Relaxed surfaces of Nb7Pd4Au4Pt12 (C2/m)

Miller indices refer to the conventional cell with roughly a = 9.0 Å, b = 4.0 Å, c = 24.3 Å, beta = 92.0°. A slab's termination, or an adsorbate's site, needn't be the most stable one. Unless it was free, the lattice is the bulk crystal's, which may come from another functional.

A (001) slab (4 Au, 7 Nb, 4 Pd and 12 Pt atoms), relaxed in r2SCAN with the first 17 atoms held:
27
Lattice="3.9494 0 0 -1.9747 4.4767 0 0 0 38.1447" pbc="T T F"
Au 0 0.859 11.957
Pd 1.975 2.679 12.933
Nb 0 4.441 13.821
Pt 0 1.752 14.678
Pt 1.975 3.564 15.553
Pt 1.975 0.87 16.427
Nb 0 2.629 17.314
Pt 1.975 4.431 18.211
Pt 1.975 1.812 19.109
Nb 0 3.58 20.048
Pt 0 0.862 20.908
Pt 1.975 2.691 21.803
Nb 0 4.449 22.663
Pt 0 1.74 23.602
Pt 1.975 3.598 24.5
Nb 1.975 0.923 25.397
Pt 0 2.682 26.284
Au 1.975 0.857 7.43
Pd 0 2.717 8.366
Nb 1.975 4.444 9.177
Pd 1.975 1.775 10.098
Au 0 3.576 11.034
Pt 1.975 4.427 27.162
Pt 1.975 1.765 28.004
Nb 0 3.589 28.906
Pd 0 0.884 29.758
Au 1.975 2.738 30.701
